Relaxed structures: Fm-3m Au(111) on R-3m Ba3As2O8(0001)

4 cells of Au(111) on 1 of Ba3As2O8(0001), with [01-1] along [1-210]; the film is strained by −1.1% and −1.1% in the plane and +1.5% along its normal. The learned potential PET-MAD placed the film on the substrate, for up to three pairs of terminations. DFT then relaxed up to 6 Å on each side of the interface, with the rest of the substrate held and the rest of the film rigid, and the same atoms of each slab alone.

The interface (As6Au20Ba9O24), relaxed in r2SCAN+rVV10:
59
Lattice="5.7519 0 0 -2.8759 4.9813 0 0 0 46.08" pbc="T T F"
Ba -2.872 4.979 7.007
O 2.861 0.076 7.434
O 4.256 2.444 7.442
O 1.511 2.469 7.445
As 2.876 1.66 8.035
Ba 0.002 3.325 9.521
O 2.876 4.978 9.463
O 2.876 1.651 9.731
As 0 0 11.156
O 0 1.603 11.712
O -1.488 4.18 11.712
O 1.488 4.18 11.712
Ba 2.876 1.66 12.28
Ba 0 3.321 13.927
O 1.388 0.801 14.495
O 4.364 0.801 14.495
O 2.876 3.378 14.495
As 0 0 15.075
O 0 3.321 16.506
Ba 2.876 1.66 16.637
O 0 0 16.769
As 0 3.321 18.2
O -1.388 2.519 18.78
O 1.388 2.519 18.78
O 0 4.924 18.78
Ba 0 0 19.348
Ba 2.876 1.66 20.995
O -1.391 4.114 21.549
O -0.004 1.711 21.564
O 1.383 4.114 21.552
As -0.005 3.316 22.103
O 2.865 1.676 23.605
O -0.009 3.332 23.791
Ba 2.869 4.95 23.76
As 2.864 1.64 25.3
O 1.483 0.843 25.875
O 4.237 0.831 25.876
O 2.868 3.222 25.912
Ba -0.009 3.3 26.249
Au 1.299 0.556 29.168
Au 4.176 0.555 29.186
Au 2.738 3.051 29.162
Au -0.143 3.036 29.401
Au 2.675 1.409 31.619
Au -0.198 1.386 31.683
Au -1.647 3.903 31.666
Au 1.257 3.906 31.679
Au 1.197 2.257 34.045
Au 4.073 2.257 34.045
Au -0.241 4.748 34.045
Au 2.635 4.748 34.045
Au 1.201 0.595 36.458
Au 4.077 0.595 36.458
Au -0.237 3.085 36.458
Au 2.639 3.085 36.458
Au -0.237 1.427 38.93
Au 2.639 1.427 38.93
Au -1.675 3.917 38.93
Au 1.201 3.917 38.93

The strained slab of Fm-3m Au(111) alone (Au20), relaxed in r2SCAN+rVV10:
20
Lattice="5.7519 0 0 -2.8759 4.9813 0 0 0 23.04" pbc="T T F"
Au 1.287 0.498 6.727
Au 4.163 0.498 6.727
Au -0.151 2.989 6.727
Au 2.725 2.989 6.727
Au -0.178 1.348 9.143
Au 2.698 1.347 9.143
Au -1.616 3.838 9.143
Au 1.26 3.838 9.143
Au 1.244 2.192 11.521
Au 4.12 2.192 11.521
Au -0.194 4.683 11.521
Au 2.681 4.683 11.521
Au 1.248 0.53 13.934
Au 4.123 0.53 13.934
Au -0.19 3.02 13.934
Au 2.686 3.02 13.934
Au -0.191 1.362 16.406
Au 2.685 1.362 16.406
Au -1.629 3.852 16.406
Au 1.247 3.852 16.406
